Relaxed structures: C2/c V2Se9(110) on P-42m AgIn5Se8(001)

2 cells of V2Se9(110) on 4 of AgIn5Se8(001), with [1-1-2] along [010]; the film is strained by +4.1% and −2.7% in the plane and −0.8% along its normal. The learned potential PET-MAD placed the film on the substrate, for up to three pairs of terminations. DFT then relaxed up to 6 Å on each side of the interface, with the rest of the substrate held and the rest of the film rigid, and the same atoms of each slab alone.

The interface (8 Ag, 40 In, 172 Se and 24 V atoms), relaxed in r2SCAN+rVV10:
244
Lattice="0 11.6184 0 -11.6184 0 0 0 0 60.48" pbc="T T F"
Ag -0.003 0.003 6.96
Ag -0.003 5.813 6.96
Se -7.252 1.457 7.098
Se -4.375 4.37 7.093
Se -7.252 7.266 7.098
Se -4.375 10.179 7.093
Se -1.731 1.735 7.157
Se -9.887 4.085 7.156
Se -1.731 7.544 7.157
Se -9.887 9.894 7.156
In -5.807 2.91 8.599
In -5.807 8.72 8.599
In -8.605 0.021 8.655
In -11.617 2.909 8.702
In -8.605 5.831 8.655
In -3.013 5.795 8.652
In -11.617 8.718 8.702
In -3.013 11.604 8.652
Se -10.284 1.287 10.331
Se -1.339 4.527 10.331
Se -10.284 7.096 10.331
Se -1.339 10.336 10.331
Se -4.516 1.35 10.352
Se -7.105 4.465 10.354
Se -4.516 7.16 10.352
Se -7.105 10.274 10.354
In -8.714 2.905 11.664
In -2.905 2.905 11.664
In -8.714 8.714 11.664
In -2.905 8.714 11.664
Se -7.115 1.306 12.971
Se -1.306 1.306 12.971
Se -10.313 4.504 12.971
Se -4.504 4.504 12.971
Se -7.115 7.115 12.971
Se -1.306 7.115 12.971
Se -10.313 10.313 12.971
Se -4.504 10.313 12.971
In -8.714 0 14.652
In -2.905 0 14.652
In -5.809 2.905 14.652
In 0 2.905 14.652
In -8.714 5.809 14.652
In -2.905 5.809 14.652
In -5.809 8.714 14.652
In 0 8.714 14.652
Se -10.017 1.601 16.167
Se -4.208 1.601 16.167
Se -7.41 4.208 16.167
Se -1.601 4.208 16.167
Se -10.017 7.41 16.167
Se -4.208 7.41 16.167
Se -7.41 10.017 16.167
Se -1.601 10.017 16.167
Ag -5.809 0 17.531
Ag 0 0 17.531
Ag -5.809 5.809 17.531
Ag 0 5.809 17.531
Se -7.41 1.601 18.894
Se -1.601 1.601 18.894
Se -10.017 4.208 18.894
Se -4.208 4.208 18.894
Se -7.41 7.41 18.894
Se -1.601 7.41 18.894
Se -10.017 10.017 18.894
Se -4.208 10.017 18.894
In -8.714 0 20.409
In -2.905 0 20.409
In -5.809 2.905 20.409
In 0 2.905 20.409
In -8.714 5.809 20.409
In -2.905 5.809 20.409
In -5.809 8.714 20.409
In 0 8.714 20.409
Se -10.313 1.306 22.09
Se -4.504 1.306 22.09
Se -7.115 4.504 22.09
Se -1.306 4.504 22.09
Se -10.313 7.115 22.09
Se -4.504 7.115 22.09
Se -7.115 10.313 22.09
Se -1.306 10.313 22.09
In -8.714 2.905 23.397
In -2.905 2.905 23.397
In -8.714 8.714 23.397
In -2.905 8.714 23.397
Se -7.077 1.287 24.592
Se -7.026 7.146 24.647
Se -10.37 10.285 24.622
Se -10.374 4.394 24.712
Se -1.307 7.123 24.692
Se -4.433 10.349 24.75
Se -4.477 4.428 24.861
Se -1.371 1.453 24.952
In -8.826 0.136 26.197
In -8.658 5.728 26.18
In -5.825 2.737 26.418
In -2.893 5.888 26.422
In -11.547 8.68 26.403
In -5.872 8.804 26.384
In -2.815 11.491 26.537
In -0.047 2.991 26.7
Se -10.01 7.148 27.733
Se -7.584 10.143 27.73
Se -7.527 4.061 27.825
Se -10.071 1.464 27.935
Se -4.105 7.635 27.873
Se -4.493 1.227 28.039
Se -1.311 10.082 28.016
Se -1.191 4.908 28.083
Ag -5.728 5.757 28.311
Se -1.578 1.72 29.568
Ag -6.04 11.243 29.626
Se -4.303 3.814 29.843
Se -7.325 7.592 29.843
Se -10.354 8.692 30.408
V -1.95 3.924 30.52
Se -11.494 2.827 30.694
Se -5.665 8.824 30.933
V -8.09 9.33 31.311
Se -3.916 5.413 31.525
Se -9.566 11.28 31.61
Se -10.431 6.69 31.75
Se -4.439 1.179 31.834
Se -1.098 5.839 31.754
Se -7.484 2.912 31.912
Se -1.634 8.716 32.063
Se -7.043 5.154 32.226
Se -7.27 11.484 32.178
Se -0.994 10.923 32.285
V -5.174 3.461 32.623
Se -2.753 2.576 32.663
V -10.837 9.142 32.786
Se -8.372 8.433 33.362
Se -10.799 2.181 34.188
Se -4.953 7.982 34.21
V -7.323 3.867 34.314
Se -9.809 4.593 34.257
Se -3.972 10.36 34.261
V -1.47 9.676 34.386
Se -5.467 2.267 34.822
Se -4.921 4.498 34.899
Se -11.311 8.018 34.981
Se -8.678 1.698 35.064
Se -2.832 7.479 35.087
Se -10.701 10.241 35.059
Se -2.136 0.302 35.327
Se -7.973 6.098 35.321
Se -1.073 4.171 36.33
Se -6.882 9.981 36.33
V -10.302 3.278 36.428
V -4.493 9.087 36.428
Se -7.874 4.317 36.84
Se -2.064 10.126 36.84
Se -11.228 1.195 37.501
Se -11.122 5.362 37.532
Se -5.418 7.005 37.501
Se -5.313 11.171 37.532
Se -2.862 2.236 38.201
Se -8.672 8.045 38.201
V -0.428 3.28 38.607
V -6.237 9.089 38.607
Se -9.658 2.382 38.705
Se -3.849 8.191 38.705
Se -2.876 0.497 39.785
Se -8.685 6.306 39.785
Se -2.063 4.879 39.908
Se -7.872 10.688 39.908
Se -5.915 2.181 40.047
Se -0.105 7.99 40.047
Se -5.323 4.396 40.108
Se -11.132 10.205 40.108
V -3.505 2.755 40.702
V -9.314 8.565 40.702
Se -0.996 1.996 40.807
Se -11.569 4.366 40.819
Se -6.805 7.805 40.807
Se -5.759 10.175 40.819
Se -9.267 1.618 42.188
Se -8.233 3.991 42.204
Se -3.458 7.428 42.188
Se -2.424 9.8 42.204
V -5.723 3.237 42.318
V -11.532 9.046 42.318
Se -3.906 1.592 42.913
Se -9.715 7.401 42.913
Se -3.315 3.808 42.978
Se -9.124 9.617 42.978
Se -7.165 1.106 43.112
Se -1.355 6.915 43.112
Se -6.349 5.49 43.239
Se -0.54 11.299 43.239
Se -11.189 3.602 44.309
Se -5.38 9.411 44.309
V -8.8 2.708 44.408
V -2.991 8.517 44.408
Se -6.372 3.747 44.82
Se -0.563 9.556 44.82
Se -9.726 0.625 45.481
Se -9.62 4.792 45.512
Se -3.917 6.435 45.481
Se -3.811 10.601 45.512
Se -1.361 1.666 46.18
Se -7.17 7.475 46.18
V -10.545 2.71 46.586
V -4.735 8.519 46.586
Se -8.156 1.812 46.684
Se -2.347 7.621 46.684
Se -7.183 5.736 47.764
Se -1.374 11.545 47.764
Se -0.561 4.309 47.887
Se -6.37 10.118 47.887
Se -3.745 3.861 48.04
Se -9.554 9.67 48.04
Se -4.384 1.658 48.098
Se -10.194 7.467 48.098
V -1.956 2.2 48.677
V -7.765 8.009 48.677
Se -11.079 1.46 48.775
Se -5.27 7.269 48.775
Se -10.105 3.795 48.852
Se -4.296 9.604 48.852
Se -6.727 3.606 49.893
Se -0.918 9.415 49.893
V -4.107 2.801 50.298
V -9.917 8.61 50.298
Se -7.716 0.367 50.697
Se -1.907 6.176 50.697
Se -2.354 1.016 50.856
Se -8.164 6.825 50.856
Se -1.732 3.233 50.957
Se -7.541 9.042 50.957
Se -4.541 5.208 51.158
Se -10.35 11.018 51.158
Se -5.45 0.692 51.415
Se -11.26 6.501 51.415
V -7.066 2.49 51.829
V -1.257 8.299 51.829
Se -9.423 2.642 52.364
Se -3.614 8.452 52.364
Se -4.758 3.425 52.671
Se -10.567 9.234 52.671
Se -7.941 3.93 53.56
Se -2.132 9.739 53.56

The strained slab of C2/c V2Se9(110) alone (108 Se and 24 V atoms), relaxed in r2SCAN+rVV10:
132
Lattice="0 11.6184 0 -11.6184 0 0 0 0 38.4" pbc="T T F"
Se -1.483 2.219 7.037
Se -7.276 8.004 7.062
Se -4.579 2.642 7.938
Se -10.366 8.436 7.953
Se -11.546 3.299 8.36
Se -5.719 9.092 8.377
V -2.298 3.548 8.824
V -8.088 9.346 8.843
Se -3.847 5.367 9.377
Se -9.637 11.172 9.369
Se -4.679 0.868 9.48
Se -10.488 6.656 9.48
Se -7.515 2.728 9.728
Se -1.694 8.53 9.731
Se -6.923 4.958 9.83
Se -1.096 10.757 9.829
Se -1.616 5.469 10.188
Se -7.41 11.293 10.183
V -5.14 3.212 10.364
V -10.933 9.009 10.369
Se -2.654 2.283 10.693
Se -8.439 8.114 10.726
Se -10.818 2.177 11.836
Se -5.008 7.986 11.838
Se -9.812 4.551 11.902
Se -3.997 10.358 11.899
V -7.316 3.799 12.007
V -1.499 9.604 12.008
Se -5.539 2.129 12.597
Se -4.899 4.338 12.616
Se -11.343 7.934 12.603
Se -10.704 10.143 12.62
Se -8.733 1.666 12.785
Se -2.922 7.475 12.786
Se -2.117 0.247 12.974
Se -7.932 6.059 12.975
Se -1.112 4.144 13.987
Se -6.921 9.953 13.987
V -10.341 3.25 14.085
V -4.532 9.059 14.085
Se -7.913 4.289 14.497
Se -2.104 10.098 14.497
Se -11.267 1.168 15.158
Se -11.161 5.334 15.189
Se -5.458 6.977 15.158
Se -5.352 11.143 15.189
Se -2.902 2.208 15.857
Se -8.711 8.018 15.857
V -0.467 3.252 16.264
V -6.277 9.061 16.264
Se -9.697 2.354 16.362
Se -3.888 8.163 16.362
Se -2.915 0.469 17.442
Se -8.724 6.278 17.442
Se -2.102 4.851 17.565
Se -7.911 10.66 17.565
Se -5.954 2.153 17.704
Se -0.144 7.962 17.704
Se -5.362 4.368 17.765
Se -11.171 10.177 17.765
V -3.544 2.728 18.359
V -9.353 8.537 18.359
Se -1.035 1.968 18.464
Se -11.608 4.338 18.476
Se -6.844 7.777 18.464
Se -5.798 10.148 18.476
Se -9.306 1.591 19.845
Se -3.497 7.4 19.845
Se -8.273 3.963 19.861
Se -2.463 9.773 19.861
V -5.762 3.209 19.975
V -11.571 9.019 19.975
Se -3.945 1.564 20.57
Se -3.354 3.78 20.636
Se -9.755 7.374 20.57
Se -9.163 9.59 20.636
Se -7.204 1.078 20.769
Se -1.395 6.888 20.769
Se -6.389 5.462 20.896
Se -0.579 11.272 20.896
Se -11.229 3.574 21.966
Se -5.419 9.383 21.966
V -8.839 2.68 22.065
V -3.03 8.489 22.065
Se -6.411 3.719 22.477
Se -0.602 9.528 22.477
Se -9.765 0.598 23.138
Se -3.956 6.407 23.138
Se -9.659 4.764 23.169
Se -3.85 10.573 23.169
Se -1.4 1.638 23.837
Se -7.209 7.448 23.837
V -10.584 2.682 24.243
V -4.775 8.491 24.243
Se -8.195 1.784 24.341
Se -2.386 7.593 24.341
Se -7.222 5.708 25.421
Se -1.413 11.518 25.421
Se -0.6 4.281 25.544
Se -6.41 10.09 25.544
Se -3.784 3.833 25.697
Se -9.593 9.642 25.697
Se -4.424 1.63 25.755
Se -10.233 7.439 25.755
V -1.995 2.173 26.334
V -7.804 7.982 26.334
Se -11.119 1.432 26.432
Se -5.309 7.241 26.432
Se -10.144 3.768 26.509
Se -4.335 9.577 26.509
Se -6.766 3.578 27.55
Se -0.957 9.387 27.55
V -4.147 2.773 27.955
V -9.956 8.582 27.955
Se -7.756 0.339 28.354
Se -1.947 6.149 28.354
Se -2.393 0.988 28.513
Se -8.203 6.797 28.513
Se -1.771 3.205 28.614
Se -7.58 9.014 28.614
Se -4.58 5.181 28.815
Se -10.389 10.99 28.815
Se -5.49 0.664 29.072
Se -11.299 6.473 29.072
V -7.105 2.462 29.486
V -1.296 8.271 29.486
Se -9.462 2.615 30.021
Se -3.653 8.424 30.021
Se -4.797 3.397 30.328
Se -10.607 9.206 30.328
Se -7.981 3.902 31.216
Se -2.171 9.711 31.216
